Relaxed structures from a DFT study of Zr on Ga's site at the inversion domain boundary of the type IDB* on (10-10) in GaN (P63mc)

They can include metastable forms and reference structures, such as a clean host or a free molecule. Learned potentials proposed many of the starting structures, and made any amorphous part.

A guest at one site (Ga143N144Zr, charge +1), relaxed in r2SCAN:
288
Lattice="9.551 0 0 0 10.3685 0 0 0 33.1744" pbc="T T T"
Ga 3.216 10.32 0.806
Ga 9.52 10.32 0.806
N 3.197 3.193 0.858
N 6.368 3.187 0.868
N 9.539 3.193 0.858
Ga 3.196 5.144 0.854
Ga 6.368 5.142 0.86
Ga 9.539 5.144 0.854
N 0.001 8.37 0.867
N 3.183 8.37 0.867
N 6.368 8.376 0.869
Ga 6.368 10.326 0.854
N 1.592 0.628 1.676
Ga 1.592 2.597 1.738
Ga 1.592 7.693 1.75
N 4.772 0.592 1.793
N 7.964 0.592 1.793
Ga 4.779 2.551 1.782
Ga 7.956 2.551 1.782
N 1.592 5.752 1.787
N 4.778 5.782 1.79
N 7.958 5.782 1.79
Ga 4.78 7.731 1.781
Ga 7.956 7.731 1.781
Zr 1.592 0.002 3.632
N 1.592 3.136 3.629
N 4.787 3.194 3.624
N 7.949 3.194 3.624
Ga 1.592 5.128 3.632
Ga 4.786 5.145 3.626
Ga 7.949 5.145 3.626
N 1.592 8.303 3.629
N 4.774 8.369 3.63
N 7.961 8.369 3.63
Ga 4.82 10.32 3.63
Ga 7.915 10.32 3.63
N 3.275 0.63 4.614
N 6.368 0.6 4.566
N 9.46 0.631 4.614
Ga 3.221 2.596 4.572
Ga 6.368 2.552 4.554
Ga 9.515 2.596 4.572
N 3.186 5.751 4.555
N 6.368 5.781 4.555
N 9.549 5.751 4.555
Ga 3.211 7.689 4.564
Ga 6.368 7.726 4.553
Ga 9.525 7.689 4.564
N 3.187 3.204 6.405
N 6.368 3.199 6.389
N 9.548 3.204 6.405
Ga 3.186 5.147 6.425
Ga 6.368 5.145 6.41
Ga 9.549 5.146 6.425
N 3.186 8.381 6.385
N 6.368 8.386 6.385
N 9.549 8.381 6.385
Ga 6.368 10.328 6.423
Ga 3.211 10.322 6.472
Ga 9.524 10.322 6.472
N 1.592 0.587 7.288
N 4.791 0.592 7.315
N 7.944 0.592 7.315
Ga 1.592 2.574 7.293
Ga 4.782 2.576 7.3
Ga 7.953 2.576 7.3
N 1.592 5.778 7.288
N 4.779 5.776 7.288
N 7.956 5.776 7.288
Ga 1.592 7.754 7.289
Ga 4.782 7.753 7.29
Ga 7.953 7.753 7.29
N 1.592 2.642 9.226
N 4.777 2.646 9.234
N 7.958 2.646 9.234
Ga 1.592 5.848 9.246
Ga 4.776 5.846 9.246
Ga 7.959 5.846 9.246
N 1.592 7.83 9.223
N 4.776 7.828 9.224
N 7.959 7.828 9.224
Ga 1.592 0.665 9.256
Ga 4.781 0.667 9.267
Ga 7.953 0.667 9.267
N 0 0.031 10.125
N 3.184 0.031 10.125
N 6.367 0.029 10.138
Ga 0.001 3.273 10.12
Ga 3.183 3.273 10.12
Ga 6.367 3.275 10.125
N 0.001 5.216 10.121
N 3.183 5.216 10.12
N 6.367 5.218 10.123
Ga 0 8.455 10.116
Ga 3.184 8.455 10.116
Ga 6.367 8.454 10.119
Ga 0.001 0.683 11.976
Ga 3.183 0.683 11.976
Ga 6.367 0.683 11.983
N 0.001 2.632 11.955
N 3.183 2.632 11.955
N 6.367 2.632 11.959
Ga 0 5.867 11.972
Ga 3.184 5.867 11.972
Ga 6.367 5.867 11.974
N 0 7.816 11.953
N 3.184 7.816 11.953
N 6.367 7.816 11.955
N 1.592 0.037 12.875
N 4.774 0.038 12.877
N 7.961 0.038 12.877
Ga 1.592 3.269 12.879
Ga 4.775 3.269 12.88
Ga 7.96 3.269 12.88
N 1.592 5.222 12.872
N 4.775 5.222 12.873
N 7.96 5.222 12.873
Ga 1.592 8.452 12.877
Ga 4.775 8.452 12.878
Ga 7.96 8.452 12.878
Ga 1.592 0.677 14.72
Ga 4.775 0.677 14.721
Ga 7.96 0.677 14.721
N 1.592 2.629 14.711
N 4.775 2.629 14.711
N 7.96 2.629 14.711
Ga 1.592 5.861 14.718
Ga 4.775 5.861 14.718
Ga 7.96 5.861 14.718
N 1.592 7.814 14.709
N 4.775 7.813 14.71
N 7.96 7.813 14.71
N 0.001 0.036 15.629
N 3.183 0.036 15.629
N 6.367 0.036 15.628
Ga 0 3.268 15.633
Ga 3.183 3.268 15.633
Ga 6.367 3.268 15.632
N 0 5.221 15.627
N 3.184 5.221 15.627
N 6.367 5.221 15.627
Ga 0 8.452 15.632
Ga 3.184 8.452 15.632
Ga 6.367 8.452 15.632
Ga 0 0.676 17.47
Ga 3.184 0.676 17.47
Ga 6.367 0.676 17.469
N 0 2.628 17.465
N 3.184 2.628 17.465
N 6.367 2.628 17.465
Ga 0 5.86 17.469
Ga 3.184 5.86 17.469
Ga 6.367 5.86 17.468
N 0 7.812 17.465
N 3.184 7.812 17.465
N 6.367 7.812 17.464
N 1.592 0.036 18.382
N 4.776 0.036 18.382
N 7.959 0.036 18.382
Ga 1.592 3.268 18.383
Ga 4.776 3.268 18.383
Ga 7.959 3.268 18.383
N 1.592 5.221 18.382
N 4.776 5.221 18.382
N 7.959 5.221 18.382
Ga 1.592 8.452 18.382
Ga 4.776 8.452 18.382
Ga 7.959 8.452 18.382
Ga 1.592 0.675 20.221
Ga 4.776 0.675 20.221
Ga 7.959 0.675 20.221
N 1.592 2.628 20.219
N 4.776 2.628 20.219
N 7.959 2.628 20.219
Ga 1.592 5.859 20.221
Ga 4.776 5.859 20.221
Ga 7.959 5.859 20.221
N 1.592 7.813 20.219
N 4.776 7.813 20.219
N 7.959 7.813 20.219
N 0 0.038 21.136
N 3.184 0.038 21.136
N 6.368 0.038 21.136
Ga 0 3.273 21.127
Ga 3.184 3.273 21.127
Ga 6.368 3.273 21.127
N 0 5.222 21.136
N 3.184 5.222 21.136
N 6.368 5.222 21.136
Ga 0 8.457 21.127
Ga 3.184 8.457 21.127
Ga 6.368 8.457 21.127
Ga 0 0.677 22.979
Ga 3.184 0.677 22.979
Ga 6.368 0.677 22.979
N 0 2.621 22.969
N 3.184 2.621 22.969
N 6.368 2.621 22.969
Ga 0 5.862 22.98
Ga 3.184 5.862 22.98
Ga 6.368 5.862 22.98
N 0 7.805 22.969
N 3.184 7.805 22.969
N 6.368 7.805 22.969
Ga 4.776 3.253 23.85
Ga 7.96 3.253 23.85
Ga 4.776 8.436 23.849
Ga 7.96 8.436 23.849
N 1.592 0.049 23.861
N 4.776 0.049 23.86
N 7.96 0.049 23.86
Ga 1.592 3.253 23.851
N 1.592 5.234 23.863
N 4.776 5.234 23.862
N 7.96 5.234 23.862
Ga 1.592 8.437 23.85
N 1.592 3.188 25.801
N 4.775 3.188 25.8
N 7.96 3.188 25.8
Ga 1.592 5.168 25.803
Ga 4.776 5.168 25.803
Ga 7.96 5.168 25.803
N 1.592 8.372 25.801
N 4.776 8.372 25.8
N 7.96 8.372 25.8
Ga 1.592 10.353 25.801
Ga 4.775 10.353 25.799
Ga 7.96 10.353 25.799
N 0 0.614 26.692
N 3.184 0.614 26.692
N 6.368 0.615 26.688
Ga 0 2.558 26.672
Ga 3.184 2.558 26.672
Ga 6.368 2.559 26.67
N 0 5.798 26.695
N 3.184 5.798 26.695
N 6.368 5.798 26.694
Ga 0 7.742 26.672
Ga 3.184 7.742 26.672
Ga 6.368 7.742 26.671
N 0 3.195 28.528
N 3.184 3.195 28.528
N 6.368 3.196 28.524
Ga 0 5.144 28.527
Ga 3.184 5.144 28.527
Ga 6.368 5.145 28.525
N 0 8.379 28.528
N 3.184 8.379 28.528
N 6.368 8.379 28.526
Ga 0 10.328 28.522
Ga 3.185 10.328 28.522
Ga 6.368 10.328 28.516
N 1.592 0.604 29.439
N 4.779 0.604 29.436
N 7.956 0.604 29.436
Ga 1.592 2.558 29.431
Ga 4.778 2.558 29.43
Ga 7.958 2.558 29.43
N 1.592 5.787 29.447
N 4.776 5.787 29.446
N 7.959 5.787 29.446
Ga 1.592 7.74 29.432
Ga 4.777 7.74 29.431
Ga 7.959 7.74 29.431
N 1.592 3.192 31.284
N 4.779 3.194 31.28
N 7.956 3.194 31.28
Ga 1.592 5.145 31.275
Ga 4.778 5.146 31.273
Ga 7.957 5.146 31.273
N 1.592 8.377 31.284
N 4.778 8.376 31.283
N 7.957 8.376 31.283
Ga 1.592 10.328 31.262
Ga 4.786 10.328 31.258
Ga 7.95 10.328 31.258
N 3.193 0.601 32.175
N 6.368 0.6 32.202
N 9.542 0.601 32.175
Ga 3.189 2.555 32.181
Ga 6.368 2.554 32.191
Ga 9.547 2.555 32.181
N -0.001 5.784 32.202
N 3.185 5.784 32.202
N 6.368 5.783 32.206
Ga 3.186 7.734 32.183
Ga 6.368 7.735 32.193
Ga 9.549 7.734 32.183

A guest at one site (Ga143N144Zr, charge +1), relaxed in r2SCAN:
288
Lattice="9.551 0 0 0 10.3685 0 0 0 33.1744" pbc="T T T"
N 3.275 3.222 0.81
N 9.459 3.222 0.81
Ga 3.22 5.192 0.846
Ga 9.514 5.192 0.846
N 6.367 3.192 0.86
Ga 6.367 5.148 0.865
N 3.185 8.345 0.869
N 9.549 8.345 0.869
N 6.367 8.374 0.869
Ga 3.21 10.286 0.852
Ga 6.367 10.322 0.863
Ga 9.524 10.286 0.852
N 1.592 0.529 1.795
N 4.774 0.592 1.794
N 7.961 0.592 1.794
Ga 4.82 2.542 1.796
Ga 7.914 2.542 1.796
Zr 1.592 2.595 1.797
N 1.592 5.727 1.796
N 4.786 5.786 1.801
N 7.948 5.786 1.801
Ga 1.592 7.719 1.794
Ga 4.786 7.737 1.8
Ga 7.949 7.737 1.8
N 4.771 3.187 3.632
N 7.963 3.187 3.632
Ga 4.779 5.148 3.644
Ga 7.956 5.148 3.644
N 1.592 8.348 3.637
N 4.777 8.377 3.634
N 7.957 8.377 3.634
Ga 4.779 10.327 3.645
Ga 7.955 10.327 3.645
Ga 1.592 5.193 3.688
Ga 1.592 10.291 3.676
N 1.592 3.223 3.752
N 0 0.596 4.558
N 3.183 0.596 4.558
N 6.367 0.602 4.556
Ga 3.216 2.542 4.614
Ga 6.367 2.549 4.564
Ga 9.519 2.542 4.614
N 3.196 5.788 4.567
N 6.367 5.781 4.556
N 9.538 5.788 4.567
Ga 3.195 7.735 4.564
Ga 6.367 7.733 4.558
Ga 9.539 7.735 4.564
N 3.193 3.207 6.42
N 6.367 3.205 6.392
N 9.541 3.207 6.42
Ga 3.188 5.153 6.427
Ga 6.367 5.152 6.416
Ga 9.546 5.153 6.427
N 3.184 8.389 6.393
N 6.367 8.389 6.388
N 9.55 8.389 6.393
Ga 3.186 10.331 6.427
Ga 6.367 10.332 6.416
Ga 9.549 10.331 6.427
N 1.592 0.597 7.288
N 4.778 0.596 7.29
N 7.957 0.596 7.29
Ga 1.592 2.577 7.302
Ga 4.786 2.576 7.307
Ga 7.949 2.576 7.307
N 1.592 5.778 7.287
N 4.779 5.781 7.291
N 7.955 5.781 7.291
Ga 1.592 7.76 7.289
Ga 4.778 7.761 7.291
Ga 7.956 7.761 7.291
Ga 1.592 0.66 9.247
Ga 4.776 0.658 9.248
Ga 7.958 0.658 9.248
N 1.592 2.641 9.234
N 4.778 2.639 9.237
N 7.956 2.639 9.237
Ga 1.592 5.846 9.245
Ga 4.777 5.847 9.246
Ga 7.958 5.847 9.246
N 1.592 7.826 9.225
N 4.776 7.827 9.227
N 7.959 7.827 9.227
N 0 0.028 10.122
N 3.183 0.028 10.122
N 6.367 0.028 10.124
Ga -0.001 3.27 10.12
Ga 3.184 3.27 10.12
Ga 6.367 3.27 10.125
N -0.001 5.214 10.12
N 3.184 5.214 10.12
N 6.367 5.214 10.123
Ga 0 8.453 10.115
Ga 3.183 8.453 10.115
Ga 6.367 8.453 10.117
Ga 0 0.681 11.97
Ga 3.183 0.68 11.97
Ga 6.367 0.68 11.972
N 0 2.63 11.956
N 3.184 2.63 11.956
N 6.367 2.629 11.96
Ga 0 5.865 11.969
Ga 3.184 5.865 11.969
Ga 6.367 5.865 11.971
N 0 7.814 11.953
N 3.183 7.814 11.953
N 6.367 7.814 11.955
N 1.592 0.036 12.872
N 4.775 0.036 12.872
N 7.959 0.036 12.872
Ga 1.592 3.267 12.877
Ga 4.775 3.267 12.878
Ga 7.96 3.267 12.878
N 1.592 5.22 12.871
N 4.775 5.22 12.872
N 7.959 5.22 12.872
Ga 1.592 8.451 12.875
Ga 4.775 8.451 12.875
Ga 7.959 8.451 12.875
Ga 1.592 0.676 14.715
Ga 4.775 0.675 14.715
Ga 7.959 0.675 14.715
N 1.592 2.628 14.71
N 4.775 2.628 14.711
N 7.959 2.628 14.711
Ga 1.592 5.86 14.714
Ga 4.775 5.86 14.715
Ga 7.959 5.86 14.715
N 1.592 7.812 14.709
N 4.775 7.812 14.709
N 7.959 7.812 14.709
N 0 0.035 15.626
N 3.183 0.035 15.626
N 6.367 0.035 15.626
Ga 0 3.267 15.629
Ga 3.183 3.267 15.629
Ga 6.367 3.267 15.629
N 0 5.22 15.626
N 3.183 5.22 15.626
N 6.367 5.22 15.626
Ga 0 8.451 15.628
Ga 3.183 8.451 15.628
Ga 6.367 8.451 15.628
Ga 0 0.675 17.465
Ga 3.183 0.675 17.465
Ga 6.367 0.675 17.465
N 0 2.628 17.464
N 3.183 2.628 17.464
N 6.367 2.628 17.464
Ga 0 5.859 17.465
Ga 3.183 5.859 17.465
Ga 6.367 5.859 17.465
N 0 7.812 17.463
N 3.183 7.812 17.463
N 6.367 7.812 17.463
N 1.592 0.036 18.38
N 4.775 0.036 18.38
N 7.959 0.036 18.38
Ga 1.592 3.268 18.379
Ga 4.775 3.268 18.379
Ga 7.959 3.268 18.379
N 1.592 5.22 18.38
N 4.775 5.22 18.38
N 7.959 5.22 18.38
Ga 1.592 8.452 18.379
Ga 4.775 8.452 18.379
Ga 7.959 8.452 18.379
Ga 1.592 0.675 20.218
Ga 4.775 0.675 20.218
Ga 7.959 0.675 20.218
N 1.592 2.629 20.217
N 4.775 2.629 20.217
N 7.959 2.629 20.217
Ga 1.592 5.859 20.217
Ga 4.775 5.859 20.217
Ga 7.959 5.859 20.217
N 1.592 7.813 20.218
N 4.775 7.813 20.218
N 7.959 7.813 20.218
N 0 0.038 21.135
N 3.183 0.038 21.135
N 6.367 0.039 21.135
Ga 0 3.274 21.123
Ga 3.183 3.274 21.123
Ga 6.367 3.274 21.123
N 0 5.223 21.134
N 3.183 5.223 21.134
N 6.367 5.223 21.134
Ga 0 8.458 21.124
Ga 3.183 8.458 21.124
Ga 6.367 8.458 21.124
Ga 0 0.678 22.977
Ga 3.183 0.678 22.977
Ga 6.367 0.678 22.977
N 0 2.622 22.966
N 3.183 2.622 22.966
N 6.367 2.622 22.967
Ga 0 5.863 22.976
Ga 3.183 5.863 22.976
Ga 6.367 5.863 22.976
N 0 7.807 22.968
N 3.183 7.807 22.968
N 6.367 7.807 22.968
Ga 1.592 3.255 23.845
Ga 4.774 3.255 23.843
Ga 7.96 3.255 23.843
Ga 1.592 8.438 23.847
Ga 4.775 8.438 23.847
Ga 7.959 8.438 23.847
N 1.592 0.051 23.862
N 4.775 0.051 23.861
N 7.959 0.051 23.861
N 1.592 5.235 23.86
N 4.775 5.235 23.859
N 7.959 5.235 23.859
N 1.592 3.188 25.797
N 4.773 3.188 25.795
N 7.961 3.188 25.795
Ga 1.592 5.169 25.798
Ga 4.775 5.169 25.797
Ga 7.96 5.169 25.797
N 1.592 8.372 25.8
N 4.775 8.372 25.799
N 7.96 8.372 25.799
Ga 1.592 10.352 25.8
Ga 4.775 10.352 25.799
Ga 7.96 10.352 25.799
N 0 0.614 26.695
N 3.183 0.614 26.695
N 6.367 0.613 26.692
Ga 0 2.558 26.665
Ga 3.183 2.558 26.665
Ga 6.367 2.557 26.658
N 0 5.798 26.693
N 3.183 5.798 26.693
N 6.367 5.799 26.689
Ga 0 7.742 26.67
Ga 3.183 7.742 26.67
Ga 6.367 7.743 26.668
N 0 3.194 28.523
N 3.183 3.194 28.523
N 6.367 3.196 28.51
Ga -0.001 5.144 28.522
Ga 3.184 5.144 28.522
Ga 6.367 5.146 28.517
N 0 8.378 28.528
N 3.183 8.378 28.528
N 6.367 8.378 28.525
Ga 0 10.326 28.524
Ga 3.183 10.326 28.524
Ga 6.367 10.326 28.52
N 1.592 0.602 29.447
N 4.776 0.601 29.444
N 7.958 0.601 29.444
Ga 1.592 2.555 29.422
Ga 4.782 2.554 29.412
Ga 7.953 2.554 29.412
N 1.592 5.785 29.445
N 4.777 5.787 29.441
N 7.957 5.787 29.441
Ga 1.592 7.74 29.431
Ga 4.776 7.741 29.43
Ga 7.958 7.741 29.43
N 1.592 3.187 31.285
N 4.79 3.193 31.258
N 7.944 3.193 31.258
Ga 1.592 5.144 31.271
Ga 4.782 5.147 31.266
Ga 7.952 5.147 31.266
N 1.592 8.376 31.284
N 4.778 8.375 31.283
N 7.956 8.375 31.283
Ga 1.592 10.325 31.273
Ga 4.782 10.325 31.27
Ga 7.953 10.325 31.27
Ga 3.211 2.544 32.14
Ga 9.523 2.544 32.14
N 3.185 0.594 32.207
N 6.367 0.599 32.207
N 9.549 0.594 32.207
Ga 6.367 2.55 32.186
N 3.186 5.786 32.19
N 6.367 5.781 32.206
N 9.548 5.786 32.19
Ga 3.185 7.737 32.184
Ga 6.367 7.735 32.198
Ga 9.549 7.737 32.184

A guest at one site (Ga143N144Zr, charge +1), relaxed in r2SCAN:
288
Lattice="9.551 0 0 0 10.3685 0 0 0 33.1744" pbc="T T T"
Zr 0 0.001 0.871
N 0 3.134 0.871
N 3.195 3.192 0.866
N 6.357 3.192 0.866
Ga 0 5.125 0.872
Ga 3.194 5.143 0.867
Ga 6.357 5.143 0.867
N 0 8.303 0.872
N 3.182 8.367 0.873
N 6.369 8.367 0.873
Ga 3.229 10.317 0.871
Ga 6.323 10.317 0.871
N 4.776 0.599 1.808
Ga 1.629 2.598 1.82
Ga 4.776 2.554 1.802
Ga 7.923 2.598 1.82
N 1.594 5.751 1.797
N 4.776 5.78 1.798
N 7.958 5.751 1.798
Ga 1.619 7.692 1.814
Ga 4.776 7.728 1.803
Ga 7.933 7.692 1.814
N 1.684 0.629 1.856
N 7.867 0.629 1.856
N 4.776 3.188 3.635
Ga 4.776 5.144 3.645
N 1.594 8.37 3.634
N 4.776 8.375 3.634
N 7.958 8.37 3.634
N 1.595 3.193 3.651
N 7.957 3.193 3.651
Ga 1.594 5.145 3.659
Ga 7.958 5.145 3.659
Ga 1.62 10.322 3.704
Ga 4.776 10.327 3.658
Ga 7.931 10.322 3.704
N 0 0.594 4.557
N 3.199 0.601 4.584
N 6.353 0.601 4.584
Ga 0 2.549 4.564
Ga 3.191 2.551 4.57
Ga 6.361 2.551 4.57
N 0 5.784 4.558
N 3.187 5.782 4.558
N 6.365 5.782 4.558
Ga 0 7.73 4.562
Ga 3.19 7.729 4.565
Ga 6.361 7.729 4.565
N 0 3.202 6.392
N 3.186 3.204 6.396
N 6.366 3.204 6.396
Ga 0 5.147 6.418
Ga 3.185 5.148 6.419
Ga 6.367 5.148 6.419
N 0 8.388 6.389
N 3.185 8.387 6.392
N 6.367 8.387 6.392
Ga 0 10.331 6.428
Ga 3.19 10.33 6.438
Ga 6.362 10.33 6.438
N 1.592 0.594 7.291
N 4.776 0.595 7.304
N 7.96 0.594 7.291
Ga 1.593 2.576 7.291
Ga 4.776 2.577 7.297
Ga 7.959 2.576 7.291
N 1.592 5.778 7.286
N 4.776 5.778 7.289
N 7.96 5.778 7.286
Ga 1.592 7.758 7.288
Ga 4.776 7.757 7.291
Ga 7.96 7.758 7.288
Ga 1.592 0.664 9.247
Ga 7.96 0.664 9.247
N 1.592 2.644 9.226
N 4.776 2.645 9.232
N 7.96 2.644 9.226
Ga 1.592 5.846 9.242
Ga 4.776 5.846 9.244
Ga 7.96 5.846 9.242
N 1.592 7.828 9.223
N 4.776 7.827 9.226
N 7.96 7.828 9.223
Ga 4.776 0.665 9.255
N 0 0.03 10.121
N 3.182 0.03 10.123
N 6.369 0.03 10.123
Ga 0 3.272 10.114
Ga 3.183 3.272 10.116
Ga 6.369 3.272 10.116
N 0 5.215 10.119
N 3.183 5.216 10.12
N 6.368 5.216 10.12
Ga 0 8.455 10.112
Ga 3.184 8.455 10.113
Ga 6.368 8.455 10.113
Ga 0 0.682 11.968
Ga 3.183 0.682 11.97
Ga 6.369 0.682 11.97
N 0 2.631 11.952
N 3.184 2.631 11.954
N 6.368 2.631 11.954
Ga 0 5.866 11.966
Ga 3.184 5.867 11.967
Ga 6.368 5.867 11.967
N 0 7.816 11.951
N 3.184 7.816 11.952
N 6.368 7.816 11.952
N 1.592 0.037 12.871
N 4.776 0.037 12.871
N 7.96 0.037 12.871
Ga 1.592 3.268 12.874
Ga 4.776 3.268 12.873
Ga 7.96 3.268 12.874
N 1.592 5.222 12.87
N 4.776 5.222 12.87
N 7.96 5.222 12.87
Ga 1.592 8.452 12.872
Ga 4.776 8.452 12.872
Ga 7.96 8.452 12.872
Ga 1.592 0.677 14.713
Ga 4.776 0.677 14.713
Ga 7.96 0.677 14.713
N 1.592 2.629 14.708
N 4.776 2.629 14.708
N 7.96 2.629 14.708
Ga 1.592 5.861 14.712
Ga 4.776 5.861 14.712
Ga 7.96 5.861 14.712
N 1.592 7.813 14.707
N 4.776 7.813 14.707
N 7.96 7.813 14.707
N 0 0.036 15.625
N 3.184 0.036 15.624
N 6.368 0.036 15.624
Ga 0 3.268 15.626
Ga 3.184 3.268 15.626
Ga 6.368 3.268 15.626
N 0 5.221 15.624
N 3.184 5.221 15.624
N 6.368 5.221 15.624
Ga 0 8.452 15.625
Ga 3.184 8.452 15.625
Ga 6.368 8.452 15.625
Ga 0 0.676 17.462
Ga 3.184 0.676 17.462
Ga 6.368 0.676 17.462
N 0 2.628 17.462
N 3.184 2.628 17.462
N 6.368 2.628 17.462
Ga 0 5.86 17.462
Ga 3.184 5.86 17.462
Ga 6.368 5.86 17.462
N 0 7.813 17.461
N 3.184 7.813 17.461
N 6.368 7.813 17.461
N 1.592 0.037 18.378
N 4.776 0.037 18.378
N 7.96 0.037 18.378
Ga 1.592 3.269 18.376
Ga 4.776 3.269 18.376
Ga 7.96 3.269 18.376
N 1.592 5.221 18.378
N 4.776 5.221 18.378
N 7.96 5.221 18.378
Ga 1.592 8.453 18.376
Ga 4.776 8.453 18.376
Ga 7.96 8.453 18.376
Ga 1.592 0.675 20.214
Ga 4.776 0.675 20.214
Ga 7.96 0.675 20.214
N 1.592 2.629 20.216
N 4.776 2.629 20.216
N 7.96 2.629 20.216
Ga 1.592 5.859 20.215
Ga 4.776 5.859 20.215
Ga 7.96 5.859 20.215
N 1.592 7.813 20.215
N 4.776 7.813 20.215
N 7.96 7.813 20.215
N 0 0.038 21.132
N 3.184 0.038 21.131
N 6.368 0.038 21.131
Ga 0 3.274 21.121
Ga 3.184 3.274 21.12
Ga 6.368 3.274 21.12
N 0 5.223 21.134
N 3.184 5.223 21.133
N 6.368 5.223 21.133
Ga 0 8.458 21.121
Ga 3.184 8.458 21.12
Ga 6.368 8.458 21.12
Ga 0 0.678 22.972
Ga 3.183 0.678 22.971
Ga 6.368 0.678 22.971
N 0 2.622 22.966
N 3.184 2.622 22.966
N 6.368 2.622 22.966
Ga 0 5.862 22.974
Ga 3.183 5.862 22.974
Ga 6.368 5.862 22.974
N 0 7.806 22.966
N 3.183 7.806 22.965
N 6.368 7.806 22.965
Ga 1.592 3.254 23.844
Ga 4.776 3.255 23.842
Ga 7.959 3.254 23.844
Ga 1.592 8.438 23.843
Ga 4.776 8.436 23.841
Ga 7.959 8.437 23.843
N 1.592 0.05 23.857
N 4.776 0.049 23.853
N 7.959 0.05 23.857
N 1.592 5.235 23.86
N 4.776 5.235 23.859
N 7.959 5.235 23.86
N 1.592 3.188 25.798
N 4.776 3.189 25.795
N 7.959 3.188 25.798
Ga 1.592 5.169 25.798
Ga 4.776 5.169 25.796
Ga 7.959 5.169 25.798
N 1.592 8.373 25.798
N 4.776 8.372 25.795
N 7.959 8.373 25.798
Ga 1.593 10.354 25.793
Ga 4.776 10.354 25.787
Ga 7.959 10.354 25.793
N 0 0.615 26.686
N 3.187 0.615 26.683
N 6.364 0.615 26.683
Ga 0 2.559 26.666
Ga 3.186 2.559 26.665
Ga 6.366 2.559 26.665
N 0 5.798 26.694
N 3.184 5.798 26.693
N 6.367 5.798 26.693
Ga 0 7.742 26.666
Ga 3.185 7.741 26.665
Ga 6.366 7.741 26.665
N 0 3.193 28.526
N 3.187 3.195 28.522
N 6.364 3.195 28.522
Ga 0 5.142 28.523
Ga 3.187 5.144 28.522
Ga 6.365 5.144 28.522
N 0 8.378 28.526
N 3.186 8.377 28.525
N 6.365 8.377 28.525
Ga 0 10.326 28.51
Ga 3.194 10.325 28.506
Ga 6.358 10.325 28.506
N 1.602 0.602 29.417
N 4.776 0.601 29.444
N 7.95 0.602 29.417
Ga 1.597 2.558 29.421
Ga 4.776 2.557 29.432
Ga 7.955 2.558 29.421
N 1.593 5.785 29.444
N 4.776 5.784 29.448
N 7.959 5.785 29.444
Ga 1.594 7.736 29.424
Ga 4.776 7.737 29.434
Ga 7.957 7.736 29.424
Ga 1.624 10.32 31.222
Ga 7.927 10.32 31.222
N 1.605 3.193 31.274
N 4.776 3.186 31.285
N 7.947 3.193 31.274
Ga 1.604 5.143 31.271
Ga 4.776 5.142 31.277
Ga 7.948 5.143 31.271
N 1.592 8.37 31.284
N 4.776 8.375 31.286
N 7.96 8.37 31.284
Ga 4.776 10.326 31.271
N 0 0.628 32.091
N 3.18 0.592 32.209
N 6.372 0.592 32.209
Ga 0 2.597 32.155
Ga 3.188 2.551 32.199
Ga 6.364 2.551 32.199
N 0 5.752 32.205
N 3.186 5.782 32.207
N 6.366 5.782 32.207
Ga 0 7.694 32.168
Ga 3.188 7.731 32.199
Ga 6.364 7.731 32.199
